Relaxed crystal structures

Sb4Se3SI4 (Pm), relaxed in optB86b-vdW:
{"group": "Pm", "cell": {"a": 8.689, "b": 4.12, "c": 10.469, "beta": 90.43}, "sites": [["Sb", "1a", 0, 0, 0], ["Sb", "1a", 0.4979, 0, 0.7509], ["Sb", "1b", 0.2411, 0.5, 0.2615], ["Sb", "1b", 0.7385, 0.5, 0.5028], ["Se", "1a", 0.2885, 0, 0.0828], ["Se", "1a", 0.79, 0, 0.6798], ["Se", "1b", 0.9508, 0.5, 0.1781], ["S", "1b", 0.466, 0.5, 0.5845], ["I", "1a", 0.1061, 0, 0.46], ["I", "1a", 0.5991, 0, 0.3044], ["I", "1b", 0.1408, 0.5, 0.8016], ["I", "1b", 0.6306, 0.5, 0.9522]]}

BiCdSe2I (C2/m), relaxed in optB86b-vdW:
{"group": "C2/m", "cell": {"a": 13.624, "b": 4.216, "c": 10.167, "beta": 91.65}, "sites": [["Cd", "2a", 0, 0, 0], ["Cd", "2c", 0, 0, 0.5], ["Bi", "4i", 0.7177, 0, 0.3104], ["Se", "4i", 0.0787, 0, 0.2574], ["Se", "4i", 0.6428, 0, 0.5583], ["I", "4i", 0.3586, 0, 0.0754]]}

IrSeI (C2/m), relaxed in optB86b-vdW:
{"group": "C2/m", "cell": {"a": 13.391, "b": 3.795, "c": 6.762, "beta": 119.03}, "sites": [["Ir", "4i", 0.251, 0, 0.2351], ["Se", "4i", 0.8559, 0, 0.1819], ["I", "4i", 0.6223, 0, 0.3009]]}

IrSeI (F-43m), relaxed in optB86b-vdW:
{"group": "F-43m", "cell": {"a": 10.909}, "sites": [["Ir", "16e", 0.1186, 0.1186, 0.1186], ["Se", "16e", 0.8935, 0.8935, 0.8935], ["I", "16e", 0.3706, 0.3706, 0.3706]]}

W2SeSI2 (Imm2), relaxed in optB86b-vdW:
{"group": "Imm2", "cell": {"a": 7.368, "b": 7.376, "c": 10.391}, "sites": [["W", "4c", 0.189, 0, 0.0956], ["W", "4d", 0, 0.1905, 0.9058], ["Se", "4c", 0.2744, 0, 0.8615], ["S", "4d", 0, 0.2575, 0.1295], ["I", "4c", 0.253, 0, 0.3758], ["I", "4d", 0, 0.2545, 0.6282]]}

W2TeSeI2 (Imm2), relaxed in r2SCAN:
{"group": "Imm2", "cell": {"a": 7.673, "b": 7.625, "c": 10.719}, "sites": [["W", "4c", 0.1843, 0, 0.0925], ["W", "4d", 0, 0.1892, 0.9055], ["Te", "4c", 0.2794, 0, 0.8541], ["Se", "4d", 0, 0.2627, 0.1306], ["I", "4c", 0.2595, 0, 0.3726], ["I", "4d", 0, 0.2609, 0.6294]]}

WMoSe2I2 (Imm2), relaxed in r2SCAN:
{"group": "Imm2", "cell": {"a": 7.468, "b": 7.526, "c": 10.603}, "sites": [["W", "4c", 0.1872, 0, 0.0936], ["Mo", "4d", 0, 0.189, 0.9053], ["Se", "4c", 0.2669, 0, 0.8676], ["Se", "4d", 0, 0.2658, 0.1337], ["I", "4c", 0.2545, 0, 0.3708], ["I", "4d", 0, 0.2567, 0.6265]]}

WMo3Se4I4 (R3m), relaxed in optB86b-vdW:
{"group": "R3m", "cell": {"a": 7.438, "c": 18.138}, "sites": [["W", "3a", 0, 0, 0.095], ["Mo", "9b", 0.1277, 0.8723, 0.9682], ["Se", "3a", 0, 0, 0.8654], ["Se", "9b", 0.8202, 0.1798, 0.0454], ["I", "3a", 0, 0, 0.3729], ["I", "9b", 0.4969, 0.5031, 0.8753]]}
